Relaxed structures: InAs/In0.3125Al0.6875As0.4375Sb0.5625 on InP(001)

Each layer is strained to the substrate's lattice, and an alloy is one quasirandom cell.

Bulk In0.3125Al0.6875As0.4375Sb0.5625, strained in its (001) plane (11 Al, 7 As, 5 In and 9 Sb atoms), relaxed in r2SCAN+rVV10:
32
Lattice="8.3226 0 0 0 8.3226 0 0 0 12.4572" pbc="T T T"
Al 4.209 4.037 0.608
Al 4.294 0.139 0.73
Al 8.288 4.151 0.725
In 8.204 0.021 0.838
Sb 2.11 4.115 2.196
Sb 2.202 0.031 2.325
Sb 6.22 4.038 2.292
As 6.108 0.156 2.399
In 6.161 6.308 3.845
Al 6.223 2.031 3.992
In 2.181 6.189 4.012
In 2.049 2.117 4.119
As 4.289 2.171 5.491
As 8.151 2.071 5.567
As 4.239 6.133 5.581
Sb 8.268 6.253 5.642
In 4.246 0.011 6.984
Al 4.295 4.13 6.971
Al 8.185 0.134 7.095
Al 8.177 4.03 7.083
Sb 2.123 4.105 8.503
As 6.188 4.119 8.544
Sb 2.015 0.05 8.602
As 6.282 0.036 8.63
Al 6.229 6.222 9.893
Al 6.151 2.095 10.007
Al 2.096 6.223 10.089
Al 2.232 2.094 10.209
Sb 8.295 2.146 11.539
As 4.253 2.055 11.607
Sb 8.255 6.185 11.562
Sb 4.235 6.276 11.635

A superlattice of the two layers (15 Al, 35 As, 33 In and 13 Sb atoms), relaxed in r2SCAN:
96
Lattice="8.3226 0 0 0 8.3226 0 0 0 37.6101" pbc="T T T"
In 4.172 0.024 0.784
In 8.307 0.084 0.845
In 4.202 4.127 0.787
In 8.273 4.069 0.806
As 2.082 4.122 2.328
As 2.095 0.034 2.37
As 6.223 0.016 2.404
As 6.233 4.138 2.419
In 2.074 6.228 3.897
In 2.098 2.09 3.972
In 6.225 2.071 4
In 6.243 6.244 3.957
As 0.008 2.08 5.535
As 0.014 6.239 5.512
As 4.143 6.238 5.509
As 4.154 2.082 5.57
In 0.004 4.165 7.101
In 4.158 4.177 7.116
In 0.006 8.315 7.098
In 4.156 8.305 7.112
As 2.076 4.165 8.685
As 6.248 4.165 8.68
As 2.075 8.319 8.684
As 6.248 8.318 8.678
In 2.076 2.079 10.254
In 6.25 2.081 10.256
In 2.076 6.243 10.257
In 6.251 6.242 10.259
As 0.006 2.086 11.848
As 4.159 2.078 11.822
As 0.005 6.238 11.839
As 4.161 6.247 11.818
In 4.162 -0.001 13.398
In 0.02 4.17 13.43
In 4.148 4.166 13.385
In 0.007 8.317 13.412
As 2.107 4.184 15.012
As 6.223 4.173 14.953
As 2.092 8.307 14.987
As 6.239 8.317 14.972
In 2.106 2.069 16.545
In 6.234 2.093 16.513
In 6.211 6.237 16.543
In 2.12 6.262 16.614
As 4.186 2.059 18.147
As 8.317 2.142 18.075
As 8.293 6.197 18.113
As 4.203 6.28 18.239
Al 8.308 4.156 19.447
Al 4.18 4.131 19.487
In 8.236 0.024 19.638
Al 4.267 0.053 19.599
Sb 2.064 4.133 21.025
Sb 6.261 4.047 21.07
Sb 2.189 0.01 21.186
As 6.13 0.138 21.199
In 6.195 6.297 22.65
Al 6.226 2.034 22.772
In 2.044 2.126 22.93
In 2.156 6.173 22.864
As 4.296 2.174 24.282
As 8.142 2.072 24.366
As 4.254 6.131 24.374
Sb 8.257 6.253 24.488
In 4.245 0.011 25.778
Al 4.297 4.13 25.765
Al 8.182 0.146 25.904
Al 8.172 4.02 25.891
Sb 2.123 4.105 27.295
As 6.185 4.115 27.338
As 6.279 0.039 27.428
Sb 2.014 0.054 27.404
Al 6.23 6.218 28.679
Al 6.154 2.099 28.796
Al 2.088 6.219 28.884
Al 2.226 2.101 29.005
Sb 8.287 2.161 30.339
As 4.258 2.061 30.379
Sb 8.245 6.172 30.357
Sb 4.238 6.272 30.409
Al 4.221 4.034 31.836
Al 4.302 0.143 31.941
Al 8.269 4.154 32.004
In 8.185 0.02 32.071
Sb 2.13 4.106 33.418
Sb 2.208 0.034 33.504
As 6.091 0.162 33.632
Sb 6.188 4.035 33.574
In 6.107 6.33 35.103
In 2.238 6.204 35.193
Al 6.198 2.007 35.266
In 2.068 2.093 35.319
As 8.183 2.055 36.733
As 4.254 2.075 36.769
Sb 8.31 6.256 36.755
As 4.202 6.237 36.871
